Relaxed crystal structures

Cu2HgGeTe4 (I-42m), relaxed in HSEsol:
{"group": "I-42m", "cell": {"a": 6.116, "c": 11.871}, "sites": [["Cu", "4d", 0, 0.5, 0.25], ["Hg", "2a", 0, 0, 0], ["Ge", "2b", 0, 0, 0.5], ["Te", "8i", 0.2351, 0.2351, 0.3638]]}

Ag2BeSiTe4 (I-4), relaxed in r2SCAN+rVV10:
{"group": "I-4", "cell": {"a": 6.243, "c": 11.371}, "sites": [["Ag", "2a", 0, 0, 0], ["Ag", "2c", 0, 0.5, 0.25], ["Be", "2b", 0, 0, 0.5], ["Si", "2d", 0, 0.5, 0.75], ["Te", "8g", 0.2119, 0.2458, 0.6206]]}

AgCuCdSiTe4 (I-4), relaxed in r2SCAN+rVV10:
{"group": "I-4", "cell": {"a": 6.234, "c": 12.029}, "sites": [["Ag", "2a", 0, 0, 0], ["Cu", "2b", 0, 0, 0.5], ["Cd", "2c", 0, 0.5, 0.25], ["Si", "2d", 0, 0.5, 0.75], ["Te", "8g", 0.2151, 0.2581, 0.6213]]}

AgIn2AsTe2 (I-4m2), relaxed in r2SCAN+rVV10:
{"group": "I-4m2", "cell": {"a": 4.428, "c": 19.353}, "sites": [["Ag", "2a", 0, 0, 0], ["In", "4e", 0, 0, 0.3259], ["As", "2c", 0, 0.5, 0.25], ["Te", "4f", 0, 0.5, 0.585]]}

AgCuCdSiTe4 (I-4), relaxed in r2SCAN+rVV10:
{"group": "I-4", "cell": {"a": 6.279, "c": 11.869}, "sites": [["Cd", "2a", 0, 0, 0], ["Cu", "2b", 0, 0, 0.5], ["Ag", "2c", 0, 0.5, 0.25], ["Si", "2d", 0, 0.5, 0.75], ["Te", "8g", 0.2153, 0.2494, 0.6262]]}
